Relaxed structures: amorphous Mo63Al26Ti11

A learned potential made each cell by melting and quenching, and DFT then relaxed it at 0 K.

A cell of the glass, with its volume free (26 Al, 63 Mo and 11 Ti atoms), relaxed in r2SCAN:
100
Lattice="11.6561 0 0 0 11.6561 0 0 0 11.6561" pbc="T T T"
Ti 4.031 2.764 0.112
Mo 9.382 1.11 0.497
Mo 6.477 9.151 0.607
Ti 3.803 9.489 0.612
Al 1.181 9.752 0.564
Al 5.411 11.603 0.583
Mo 6.883 2.008 0.675
Mo 0.527 5.527 1.086
Mo 4.902 7.248 1.347
Mo 8.496 3.857 1.363
Mo 10.718 7.925 1.414
Al 5.941 4.632 1.464
Mo 11.033 3.2 1.595
Al 3.054 5.193 1.623
Al 0.211 0.52 1.764
Mo 7.913 6.89 1.838
Mo 2.149 2.54 1.948
Mo 8.847 9.89 1.939
Mo 2.406 8.054 2.257
Mo 2.536 11.226 2.444
Mo 4.664 1.403 2.502
Al 10.143 5.554 2.714
Mo 11.389 9.833 2.95
Ti 7.14 11.639 3.019
Mo 9.616 0.998 3.181
Al 4.809 10.109 3.23
Al 6.976 2.818 3.38
Mo 4.144 3.676 3.464
Al 0.43 7.187 3.591
Mo 0.898 4.596 3.686
Al 5.587 6.223 3.68
Mo 7.031 8.659 3.673
Mo 0.484 2.141 3.94
Ti 9.359 7.84 3.979
Mo 7.911 5.306 4.077
Mo 2.991 6.17 4.177
Mo 9.757 3.455 4.328
Al 2.873 1.402 4.493
Mo 2.24 9.212 4.46
Mo 9.285 10.557 4.896
Mo 0.621 11.295 4.897
Mo 5.43 1.139 5.004
Mo 4.505 8.202 5.105
Al 7.929 1.369 5.441
Mo 10.586 6.028 5.437
Al 11.36 8.757 5.501
Al 2.724 3.887 5.674
Ti 5.68 4.276 5.681
Mo 6.532 10.256 5.658
Mo 3.678 10.928 5.804
Mo 10.466 1.254 6.003
Al 0.074 3.626 6.121
Mo 1.456 6.736 6.168
Mo 6.667 7.252 6.184
Mo 8.084 5.084 6.609
Mo 8.812 8.666 6.631
Mo 1.456 1.308 6.833
Al 3.998 6.21 6.866
Mo 4.052 1.994 7.117
Al 1.742 9.541 7.157
Al 10.933 10.642 7.205
Mo 9.222 2.81 7.533
Mo 6.562 2.761 7.59
Mo 4.424 8.936 7.621
Mo 8.347 11.494 7.634
Mo 5.838 11.559 7.739
Mo 10.521 5.284 7.759
Ti 11.477 7.81 8.048
Ti 1.742 4.472 8.088
Al 3.179 11.396 8.428
Mo 6.116 5.928 8.472
Mo 0.086 2.641 8.65
Mo 4.255 4.065 8.73
Mo 6.93 8.987 8.695
Mo 2.407 6.833 8.932
Al 8.831 7.039 8.92
Al 9.611 9.667 9.151
Ti 10.218 0.728 9.347
Al 2.58 2.08 9.37
Mo 8.381 4.497 9.369
Mo 0.612 10.891 9.572
Al 7.83 1.762 9.685
Mo 5.151 1.315 9.812
Mo 2.491 9.211 9.779
Mo 11.643 5.637 9.984
Mo 5.063 10.372 10.009
Al 4.829 7.823 10.207
Mo 6.251 3.762 10.464
Mo 11.405 8.102 10.592
Al 10.222 3.287 10.737
Mo 7.716 11.031 10.697
Mo 1.851 4.122 10.948
Al 4.277 5.47 10.931
Mo 6.954 6.367 11.045
Mo 0.606 1.689 11.102
Ti 8.627 8.462 11.251
Mo 2.756 0.176 11.426
Ti 2.219 7.169 11.532
Mo 10.441 10.581 11.631
Ti 9.658 5.823 11.653

A cell of the glass, with its volume free (26 Al, 63 Mo and 11 Ti atoms), relaxed in r2SCAN:
100
Lattice="11.666 0 0 0 11.666 0 0 0 11.666" pbc="T T T"
Mo 1.056 4.58 0.344
Mo 5.073 7.99 0.304
Al 2.499 2.125 0.364
Al 9.945 4.881 0.403
Mo 7.847 6.854 0.442
Mo 7.135 9.937 0.398
Mo 2.776 10.861 0.411
Mo 11.433 7.148 0.503
Al 3.085 6.242 0.551
Al 4.969 0.661 0.652
Al 7.568 0.964 1.051
Ti 5.675 5.433 1.276
Al 7.901 3.809 1.616
Al 2.083 8.453 1.594
Ti 0.544 0.389 1.675
Al 9.347 8.582 1.691
Mo 9.723 11.118 1.842
Mo 4.734 9.843 1.851
Mo 9.968 2.099 1.96
Mo 3.491 4.08 2.091
Mo 5.768 2.625 2.548
Mo 3.118 0.905 2.589
Mo 1.581 5.931 2.716
Mo 8.611 6.189 2.796
Ti 6.611 7.81 2.766
Al 10.775 4.672 2.901
Mo 0.142 9.704 2.944
Mo 1.327 3.197 2.966
Mo 4.028 7.06 2.979
Mo 7.456 10.403 3.02
Al 11.039 7.285 3.341
Mo 5.398 0.253 3.505
Mo 8.147 1.352 3.61
Mo 2.704 10.21 3.595
Mo 5.671 4.886 3.845
Mo 10.195 11.315 4.336
Al 5.221 9.427 4.391
Mo 1.291 0.678 4.466
Al 10.762 2.447 4.483
Ti 3.689 2.609 4.534
Ti 8.296 3.945 4.467
Mo 8.9 8.737 4.552
Al 1.9 7.868 4.671
Ti 3.008 5.154 5.124
Al 6.242 2.225 5.155
Mo 0.53 5.496 5.174
Mo 9.821 6.039 5.328
Al 7.296 6.549 5.288
Mo 3.715 0.272 5.611
Mo 4.672 7.093 5.706
Ti 6.812 11.324 5.798
Mo 1.334 2.743 6.014
Mo 11.053 8.244 5.992
Al 1.105 10.196 6.103
Mo 8.708 1.748 6.25
Ti 5.697 4.492 6.388
Mo 3.538 9.357 6.363
Mo 11.061 0.64 6.521
Mo 6.679 8.858 6.58
Al 9.239 10.312 6.696
Mo 10.56 3.651 6.902
Mo 1.939 7.557 7.338
Al 3.645 2.82 7.444
Al 1.423 4.776 7.537
Mo 8.478 5.171 7.527
Ti 8.929 7.868 7.618
Mo 1.913 0.655 7.685
Mo 6.151 1.576 7.697
Mo 11.072 6.297 7.797
Mo 6.439 6.466 7.944
Al 3.831 5.635 8.045
Al 4.711 11.07 7.979
Al 8.315 2.869 8.573
Al 4.595 8.335 8.602
Mo 7.114 10.252 8.673
Mo 11.33 10.56 8.654
Mo 8.867 0.278 8.795
Mo 10.959 1.755 8.894
Mo 5.685 3.716 8.976
Mo 2.375 10.122 8.985
Mo 0.044 8.171 9.38
Ti 1.56 2.939 9.477
Mo 10.632 4.341 9.51
Mo 3.834 1.204 9.806
Mo 1.648 5.974 9.869
Al 9.549 6.705 10.039
Al 7.024 8.035 9.979
Mo 6.601 0.918 10.135
Mo 5.136 6.117 10.341
Al 1.149 0.413 10.392
Mo 7.73 4.762 10.457
Ti 9.327 9.392 10.542
Mo 3.525 4.123 10.608
Mo 2.604 8.247 10.567
Mo 4.865 10.275 10.553
Mo 8.887 2.532 11.005
Mo 10.189 0.188 11.14
Mo 5.858 3.039 11.545
Mo 0.266 9.768 11.535
Mo 11.494 2.491 11.644

A cell of the glass, with its volume free (26 Al, 63 Mo and 11 Ti atoms), relaxed in r2SCAN:
100
Lattice="11.6627 0 0 0 11.6627 0 0 0 11.6627" pbc="T T T"
Ti 6.662 4.473 0.032
Mo 1.855 3.305 0.14
Al 11.372 8.064 0.463
Ti 8.66 6.864 0.692
Mo 10.952 1.951 0.804
Al 3.879 5.103 0.913
Al 5.848 6.871 0.904
Al 9.19 4.207 0.982
Mo 1.503 6.237 0.952
Mo 11.622 10.739 1.003
Mo 4.776 9.369 1.272
Al 4.294 2.557 1.417
Al 7.373 9.164 1.385
Ti 8.84 0.103 1.5
Al 6.2 11.615 1.552
Mo 6.882 2.667 1.945
Mo 0.02 4.113 1.999
Mo 2.587 10.455 1.963
Al 1.763 1.46 2.069
Mo 10.595 6.496 2.407
Mo 3.249 7.275 2.522
Ti 10.05 9.321 2.46
Mo 7.51 5.406 2.594
Mo 1.005 8.485 2.825
Mo 9.287 2.417 2.91
Mo 2.557 4.069 2.887
Mo 4.251 0.412 3.102
Mo 11.428 0.121 3.31
Mo 5.112 4.94 3.315
Mo 5.913 7.642 3.342
Al 8.52 7.653 3.706
Mo 6.751 10.102 3.733
Al 7.069 1.026 4.008
Mo 0.151 2.688 4.018
Mo 0.888 5.827 4.014
Mo 9.654 4.831 4.143
Mo 4.008 9.266 4.14
Al 9.182 11.13 4.315
Mo 4.904 2.595 4.424
Al 7.34 3.606 4.518
Al 1.955 10.782 4.659
Mo 2.517 1.761 4.831
Al 11.246 9.439 5.011
Al 4.223 6.69 5.298
Mo 7.204 6.25 5.413
Mo 1.832 8.007 5.432
Mo 2.851 4.351 5.464
Ti 9.428 1.996 5.567
Ti 5.002 0.004 5.677
Mo 10.314 6.666 5.704
Mo 6.139 8.763 5.772
Al 0.257 0.864 5.939
Al 11.186 4.151 6.104
Mo 8.728 8.95 6.059
Mo 5.613 4.573 6.402
Mo 7.638 11.376 6.401
Mo 6.785 2.066 6.593
Ti 8.513 4.483 6.923
Mo 1.26 6.098 7.019
Mo 2.569 0.397 7.106
Al 4.172 2.463 7.134
Al 3.888 9.663 7.069
Al 10.127 11.15 7.127
Mo 1.125 10.001 7.221
Ti 1.433 3.066 7.556
Ti 10.968 8.216 7.61
Mo 8.104 7.193 7.783
Mo 5.225 7.371 7.807
Mo 3.678 5.036 8.017
Mo 6.468 9.857 8.132
Mo 9.718 2.485 8.202
Mo 10.768 5.421 8.389
Mo 2.703 7.797 8.482
Mo 4.994 0.284 8.689
Ti 0.386 0.651 8.668
Al 7.779 0.645 8.901
Mo 8.878 9.743 8.949
Mo 6.463 2.999 8.957
Al 6.279 5.563 9.201
Al 2.576 10.663 9.362
Mo 2.935 1.858 9.559
Mo 1.827 4.894 9.827
Mo 8.786 4.806 9.909
Mo 0.779 7.208 9.863
Al 9.693 7.374 9.922
Mo 4.668 9.25 9.897
Al 0.008 9.84 9.946
Mo 11.519 2.909 9.961
Al 4.35 3.906 10.36
Mo 6.93 7.942 10.377
Mo 10.038 0.289 10.514
Mo 4.041 6.805 10.618
Mo 6.848 10.705 10.843
Mo 8.471 2.31 10.952
Mo 6.025 1.577 11.127
Mo 1.345 0.519 11.194
Mo 11.106 5.349 11.261
Mo 9.336 9.566 11.477
Mo 3.978 11.55 11.459
Ti 2.349 8.822 11.575

A cell of the glass, with its volume free (26 Al, 63 Mo and 11 Ti atoms), relaxed in r2SCAN:
100
Lattice="11.6507 0 0 0 11.6507 0 0 0 11.6507" pbc="T T T"
Mo 1.364 7.231 0.036
Mo 8.136 5.484 0.132
Al 0.432 2.754 0.169
Mo 9.968 7.596 0.3
Al 9.397 10.108 0.419
Al 9.028 0.839 1.098
Mo 2.909 2.932 1.086
Mo 3.515 5.823 1.139
Mo 4.527 10.506 1.229
Mo 1.609 0.662 1.289
Mo 5.472 3.449 1.283
Mo 0.279 9.694 1.543
Mo 8.028 3.205 1.861
Mo 1.196 4.82 1.877
Mo 5.573 8.055 1.864
Mo 6.41 0.938 2.215
Mo 9.662 5.166 2.183
Al 8.221 7.476 2.2
Al 2.646 8.32 2.181
Mo 7.325 10.176 2.219
Ti 10.773 2.649 2.427
Ti 11.319 7.088 2.562
Mo 6.5 5.408 2.76
Mo 4.08 1.346 2.959
Mo 9.728 9.582 3.129
Mo 2.329 10.768 3.168
Al 11.365 0.124 3.274
Al 3.713 4.157 3.313
Mo 8.716 1.149 3.684
Mo 4.532 6.911 3.737
Ti 1.715 1.993 3.911
Al 5.021 10.089 3.912
Al 1.983 6.324 4.017
Al 11.33 4.703 4.15
Mo 6.182 3.091 4.156
Mo 0.397 9.075 4.286
Al 8.77 3.945 4.445
Mo 7.046 8.185 4.47
Mo 9.187 6.547 4.728
Mo 7.62 10.666 4.742
Mo 2.757 8.762 5.086
Mo 10.972 2.13 5.193
Ti 6.584 5.658 5.34
Mo 3.411 0.024 5.471
Mo 5.951 0.928 5.526
Mo 3.806 2.614 5.594
Al 10.04 11.372 5.581
Mo 4.021 5.201 5.723
Ti 9.792 8.789 5.831
Al 0.12 6.681 5.874
Mo 0.953 11.105 5.854
Ti 1.545 4.258 6.02
Mo 8.316 2.002 6.116
Al 5.029 7.782 6.175
Mo 10.553 4.255 6.719
Mo 5.555 10.362 6.84
Mo 1.545 1.752 6.993
Mo 7.494 8.21 7.053
Mo 8.057 4.954 7.213
Mo 5.773 3.164 7.258
Mo 2.771 6.942 7.269
Al 8.094 11.321 7.289
Mo 0.541 8.771 7.452
Al 3.088 9.893 7.488
Mo 9.781 6.996 7.619
Mo 10.749 1.222 7.866
Mo 3.889 1.077 8.023
Ti 5.332 5.644 7.975
Mo 2.951 3.912 8.209
Mo 10.267 10.252 8.347
Mo 0.92 5.629 8.441
Mo 8.695 2.58 8.586
Mo 6.256 0.976 8.816
Ti 4.944 8.206 8.827
Al 1.218 11.142 8.849
Al 6.904 10.014 9.071
Mo 11.579 3.316 9.216
Al 7.388 6.723 9.292
Mo 9.573 5.108 9.445
Mo 2.136 8.455 9.455
Al 6.907 4.192 9.575
Al 11.26 7.289 9.706
Al 3.432 6.171 9.806
Mo 9.011 8.632 9.839
Mo 4.365 10.595 9.893
Mo 8.883 0.282 9.955
Ti 2.148 1.734 10.066
Mo 4.42 3.511 10.241
Al 11.518 9.547 10.615
Al 1.925 4.483 10.78
Mo 11.306 0.448 10.989
Ti 7.034 2.132 11.237
Al 9.578 2.955 11.194
Ti 5.671 5.997 11.32
Al 3.977 8.244 11.393
Mo 6.763 8.549 11.391
Mo 6.857 11.161 11.414
Mo 4.447 1.063 11.487
Mo 2.236 10.342 11.499
Mo 11.126 5.241 11.605

A cell of the glass, with its volume free (26 Al, 63 Mo and 11 Ti atoms), relaxed in r2SCAN:
100
Lattice="11.6667 0 0 0 11.6667 0 0 0 11.6667" pbc="T T T"
Mo 1.057 3.272 0.269
Mo 10.079 3.727 0.343
Mo 6.522 10.984 0.435
Al 5.286 1.714 0.451
Mo 5.126 8.896 0.634
Mo 0.515 10.25 0.583
Al 11.587 5.723 0.91
Al 10.469 8.088 1.116
Al 11.048 1.25 1.176
Al 7.975 8.555 1.2
Mo 9.433 10.822 1.258
Al 3.388 3.663 1.527
Mo 6.483 6.391 1.456
Mo 2.293 0.874 1.583
Ti 3.816 6.608 1.582
Mo 1.214 7.782 1.815
Mo 6.213 3.767 2.071
Ti 8.968 5.732 2.063
Mo 8.711 2.722 2.22
Mo 7.017 1.025 2.392
Mo 2.836 9.579 2.351
Mo 4.88 11.059 2.436
Al 11.293 3.573 2.741
Mo 1.749 5.185 2.977
Al 4.591 1.867 3.078
Mo 5.508 8.21 3.055
Al 0.339 11.111 3.088
Al 7.419 10.139 3.154
Mo 10.073 9.224 3.43
Mo 11.312 6.749 3.569
Mo 9.354 0.362 3.78
Al 2.282 2.772 3.875
Mo 4.565 4.515 3.926
Mo 8.105 7.549 3.943
Mo 2.85 7.098 4.12
Ti 2.744 0.206 4.336
Al 7.268 5.045 4.257
Mo 6.912 2.465 4.632
Mo 1.083 8.894 4.693
Al 9.557 3.031 4.764
Al 3.952 9.592 4.811
Mo 6.039 0.018 4.939
Mo 0.024 1.431 4.965
Mo 0.429 4.073 5.211
Mo 5.216 6.72 5.172
Al 9.744 5.525 5.435
Mo 4.382 2.221 5.565
Mo 8.311 9.876 5.628
Al 10.941 10.628 5.631
Mo 10.075 8.064 5.952
Mo 0.552 6.434 6.134
Mo 8.965 0.864 6.177
Ti 2.953 4.764 6.216
Mo 6.012 8.932 6.385
Mo 1.966 1.821 6.523
Al 7.591 6.57 6.504
Mo 2.944 7.857 6.597
Mo 5.675 4.406 6.728
Ti 1.802 10.567 6.715
Mo 8.166 3.809 6.979
Mo 4.398 11.27 7.027
Al 6.477 1.724 7.154
Mo 10.79 3.503 7.404
Al 7.043 10.978 7.648
Mo 0.331 8.512 7.76
Mo 11.55 0.835 7.881
Mo 5.058 7.058 7.886
Mo 4.071 2.393 8.023
Ti 9.763 10.29 7.984
Ti 9.891 6.518 8.239
Mo 7.806 8.468 8.299
Al 1.87 6.337 8.606
Al 8.633 1.329 8.749
Mo 2.785 0.318 8.843
Ti 1.575 3.346 8.791
Mo 2.943 8.938 8.837
Al 4.051 4.804 8.936
Ti 6.917 5.635 9.089
Mo 8.994 4.006 9.444
Mo 6.372 3.101 9.495
Mo 5.305 9.735 9.5
Mo 0.822 10.22 9.614
Mo 5.741 0.627 9.654
Mo 10.842 2.362 10.033
Al 11.473 5.046 9.996
Ti 7.876 10.507 10.144
Mo 9.917 8.946 10.42
Mo 10.344 11.541 10.418
Mo 4.355 6.943 10.462
Mo 3.397 2.603 10.647
Mo 0.38 7.622 10.595
Mo 1.195 0.948 10.703
Al 6.915 7.793 10.662
Mo 9.282 6.444 10.94
Mo 2.349 5.471 11.239
Ti 8.184 1.579 11.396
Mo 5.062 4.47 11.35
Al 2.62 8.724 11.45
Mo 3.548 11.234 11.435
Al 7.633 4.435 11.637
